Relaxed surfaces of Sc3Hf2N5 (I4/mmm)

Miller indices refer to the conventional cell with roughly a = 3.2 Å, c = 22.5 Å. A slab's termination, or an adsorbate's site, needn't be the most stable one. Unless it was free, the lattice is the bulk crystal's, which may come from another functional.

A (001) slab (2 Hf, 5 N and 3 Sc atoms), relaxed in r2SCAN:
10
Lattice="3.1863 0 0 0 3.1863 0 0 0 24.0565" pbc="T T F"
Sc 0 0 7.577
N 1.593 1.593 7.579
N 0 0 9.739
Hf 1.593 1.593 9.808
Sc 0 0 12.028
N 1.593 1.593 12.028
Hf 1.593 1.593 14.248
N 0 0 14.318
Sc 0 0 16.479
N 1.593 1.593 16.477

A (001) slab with H added as an adsorbate (1 H, 8 Hf, 20 N and 12 Sc atoms), relaxed in r2SCAN with the first 24 atoms held:
41
Lattice="6.3725 0 0 0 6.3725 0 0 0 24.0565" pbc="T T F"
Sc 0 0 6.327
Sc 3.186 0 6.327
N 1.593 1.593 6.329
N 4.779 1.593 6.329
Sc 0 3.186 6.327
Sc 3.186 3.186 6.327
N 1.593 4.779 6.329
N 4.779 4.779 6.329
N 0 0 8.489
N 3.186 0 8.489
N 0 3.186 8.489
N 3.186 3.186 8.489
Hf 1.593 1.593 8.558
Hf 4.779 1.593 8.558
Hf 1.593 4.779 8.558
Hf 4.779 4.779 8.558
Sc 0 0 10.778
Sc 3.186 0 10.778
N 1.593 1.593 10.778
N 4.779 1.593 10.778
Sc 0 3.186 10.778
Sc 3.186 3.186 10.778
N 1.593 4.779 10.778
N 4.779 4.779 10.778
N 0 0 13.034
Hf 1.58 1.58 13.032
Hf 4.793 1.58 13.032
Hf 1.58 4.793 13.032
Hf 4.793 4.793 13.032
N 3.186 0 13.081
N 0 3.186 13.081
N 3.186 3.186 13.058
N 1.609 1.609 15.191
N 4.763 1.609 15.191
Sc 3.186 3.186 15.247
N 1.609 4.763 15.191
N 4.763 4.763 15.191
Sc 3.186 0 15.281
Sc 0 3.186 15.281
Sc 0 0 15.504
H 0 0 17.383

A (001) slab with H added as an adsorbate (1 H, 8 Hf, 20 N and 12 Sc atoms), relaxed in r2SCAN with the first 24 atoms held:
41
Lattice="6.3725 0 0 0 6.3725 0 0 0 24.0565" pbc="T T F"
Sc 0 0 6.327
Sc 3.186 0 6.327
N 1.593 1.593 6.329
N 4.779 1.593 6.329
Sc 0 3.186 6.327
Sc 3.186 3.186 6.327
N 1.593 4.779 6.329
N 4.779 4.779 6.329
N 0 0 8.489
N 3.186 0 8.489
N 0 3.186 8.489
N 3.186 3.186 8.489
Hf 1.593 1.593 8.558
Hf 4.779 1.593 8.558
Hf 1.593 4.779 8.558
Hf 4.779 4.779 8.558
Sc 0 0 10.778
Sc 3.186 0 10.778
N 1.593 1.593 10.778
N 4.779 1.593 10.778
Sc 0 3.186 10.778
Sc 3.186 3.186 10.778
N 1.593 4.779 10.778
N 4.779 4.779 10.778
Hf 1.569 1.593 13.043
Hf 4.804 1.593 13.043
Hf 1.577 4.779 13.02
Hf 4.795 4.779 13.02
N 3.186 0.012 13.054
N 0 3.188 13.085
N 3.186 3.174 13.054
N 0 6.371 13.085
N 1.674 4.779 15.129
N 4.699 4.779 15.129
N 1.584 1.593 15.24
N 4.788 1.593 15.24
Sc 3.186 3.193 15.23
Sc 3.186 6.366 15.23
Sc 0 3.26 15.426
Sc 0 6.299 15.426
H 0 4.779 16.946

A (110) slab (8 Hf, 20 N and 12 Sc atoms), relaxed in r2SCAN:
40
Lattice="4.5061 0 0 -2.253 11.234 0 0 0 21.7591" pbc="T T F"
N 2.253 0 7.492
N 0 2.25 7.516
N 2.253 4.45 7.499
N 0 6.784 7.499
N 2.253 8.984 7.516
Sc 0 0 7.566
Hf 2.253 2.261 7.619
Sc 0 4.516 7.568
Sc 2.253 6.718 7.568
Hf 0 8.973 7.619
N 0 0 9.721
N 2.253 2.26 9.703
N 0 4.478 9.726
N 2.253 6.756 9.726
N 0 8.974 9.703
Sc 2.253 0 9.782
Hf 0 2.245 9.794
Sc 2.253 4.534 9.771
Sc 0 6.7 9.771
Hf 2.253 8.988 9.794
Sc 0 0 11.977
N 2.253 0 12.038
Hf 2.253 2.245 11.965
Sc 0 4.534 11.988
N 2.253 4.478 12.033
Sc 2.253 6.7 11.988
N 0 6.756 12.033
Hf 0 8.988 11.965
N 0 2.26 12.056
N 2.253 8.974 12.056
Hf 0 2.261 14.14
Hf 2.253 8.973 14.14
Sc 2.253 0 14.193
N 2.253 2.25 14.243
Sc 2.253 4.516 14.191
Sc 0 6.718 14.191
N 0 8.984 14.243
N 0 0 14.267
N 0 4.45 14.26
N 2.253 6.784 14.26

A (110) slab with H added as an adsorbate (1 H, 16 Hf, 40 N and 24 Sc atoms), relaxed in r2SCAN with the first 40 atoms held:
81
Lattice="9.0121 0 0 -2.253 11.234 0 0 0 21.7591" pbc="T T F"
N 2.253 0 6.242
N 6.759 0 6.242
N 2.253 4.45 6.249
N 6.759 4.45 6.249
N 0 6.784 6.249
N 4.506 6.784 6.249
Sc 0 0 6.316
Sc 4.506 0 6.316
N 0 2.25 6.266
N 4.506 2.25 6.266
Sc 0 4.516 6.318
Sc 4.506 4.516 6.318
Sc 2.253 6.718 6.318
Sc 6.759 6.718 6.318
N 2.253 8.984 6.266
N 6.759 8.984 6.266
Hf 2.253 2.261 6.369
Hf 6.759 2.261 6.369
Hf 0 8.973 6.369
Hf 4.506 8.973 6.369
N 0 0 8.471
Sc 2.253 0 8.532
N 4.506 0 8.471
Sc 6.759 0 8.532
Hf 0 2.245 8.544
Hf 4.506 2.245 8.544
N 2.253 2.26 8.453
N 6.759 2.26 8.453
N 0 4.478 8.476
Sc 2.253 4.534 8.521
N 4.506 4.478 8.476
Sc 6.759 4.534 8.521
Sc 0 6.7 8.521
Sc 4.506 6.7 8.521
N 2.253 6.756 8.476
N 6.759 6.756 8.476
N 0 8.974 8.453
Hf 2.253 8.988 8.544
N 4.506 8.974 8.453
Hf 6.759 8.988 8.544
Hf 2.254 2.247 10.723
Hf 6.758 2.247 10.724
Sc 0.003 4.539 10.742
Sc 4.504 4.54 10.741
Sc 6.759 6.701 10.743
Hf 0.037 8.982 10.737
Hf 4.469 8.981 10.737
Sc 6.759 11.23 10.737
N 0 2.257 10.802
N 4.506 2.257 10.799
N 2.253 4.477 10.782
N 6.758 4.478 10.782
Sc 2.253 6.723 10.76
N 0.001 6.758 10.787
N 4.505 6.76 10.788
N 2.253 8.978 10.789
N 6.759 8.977 10.805
N 0.001 11.23 10.793
Sc 2.253 11.21 10.754
N 4.505 11.231 10.792
Hf 0.001 2.262 12.895
Hf 4.505 2.257 12.891
Sc 2.255 4.524 12.941
Sc 6.757 4.519 12.942
Hf 6.759 8.971 12.888
N 4.506 0.025 12.988
N 2.253 2.247 12.982
N 6.76 2.25 12.982
N -0.001 4.446 13.007
N 4.507 4.451 13.007
Sc 0.002 6.716 12.955
Sc 4.504 6.716 12.955
N 2.253 6.765 12.993
N 6.759 6.784 13.004
N -0.012 8.982 12.973
N 4.518 8.984 12.973
N -2.253 11.232 13.012
Sc 0.006 11.228 12.958
Sc 4.501 11.229 12.958
Hf 2.253 8.959 13.145
H 2.255 9.031 15.049

A (110) slab with H added as an adsorbate (1 H, 16 Hf, 40 N and 24 Sc atoms), relaxed in r2SCAN with the first 40 atoms held:
81
Lattice="9.0121 0 0 -2.253 11.234 0 0 0 21.7591" pbc="T T F"
N 2.253 0 6.242
N 6.759 0 6.242
N 2.253 4.45 6.249
N 6.759 4.45 6.249
N 0 6.784 6.249
N 4.506 6.784 6.249
Sc 0 0 6.316
Sc 4.506 0 6.316
N 0 2.25 6.266
N 4.506 2.25 6.266
Sc 0 4.516 6.318
Sc 4.506 4.516 6.318
Sc 2.253 6.718 6.318
Sc 6.759 6.718 6.318
N 2.253 8.984 6.266
N 6.759 8.984 6.266
Hf 2.253 2.261 6.369
Hf 6.759 2.261 6.369
Hf 0 8.973 6.369
Hf 4.506 8.973 6.369
N 0 0 8.471
Sc 2.253 0 8.532
N 4.506 0 8.471
Sc 6.759 0 8.532
Hf 0 2.245 8.544
Hf 4.506 2.245 8.544
N 2.253 2.26 8.453
N 6.759 2.26 8.453
N 0 4.478 8.476
Sc 2.253 4.534 8.521
N 4.506 4.478 8.476
Sc 6.759 4.534 8.521
Sc 0 6.7 8.521
Sc 4.506 6.7 8.521
N 2.253 6.756 8.476
N 6.759 6.756 8.476
N 0 8.974 8.453
Hf 2.253 8.988 8.544
N 4.506 8.974 8.453
Hf 6.759 8.988 8.544
Sc 0.003 0.003 10.737
Sc 4.503 0.004 10.736
Hf 2.253 2.28 10.737
Hf 6.759 2.255 10.726
N 2.253 4.47 10.743
Sc 6.759 6.694 10.744
Hf 0.001 8.983 10.723
Hf 4.504 8.983 10.725
N 2.253 0.001 10.788
N 6.759 0.003 10.789
N 0.001 2.262 10.807
N 4.505 2.264 10.808
Sc 0.024 4.536 10.759
Sc 4.482 4.536 10.759
N 6.759 4.475 10.775
Sc 2.253 6.672 10.762
N 0.002 6.756 10.79
N 4.504 6.757 10.789
N 2.253 8.974 10.801
N 6.759 8.974 10.803
Sc 2.254 0.005 12.944
Sc 6.757 0.005 12.946
Hf 0.004 2.274 12.906
Hf 4.501 2.274 12.906
Sc 6.759 4.518 12.943
Hf 2.252 8.968 12.894
Hf 6.76 8.972 12.895
N 0 -0.001 13.015
N 4.506 0.005 13.015
N 2.252 2.236 12.958
N 6.759 2.252 12.981
N -0.023 4.447 12.983
N 4.529 4.449 12.983
Sc 0.001 6.712 12.959
Sc 4.505 6.712 12.959
N 2.253 6.809 12.991
N 6.759 6.789 13.003
N -0.001 8.983 12.981
N 4.507 8.986 12.982
Sc 2.253 4.524 13.232
H 2.254 4.458 15.139
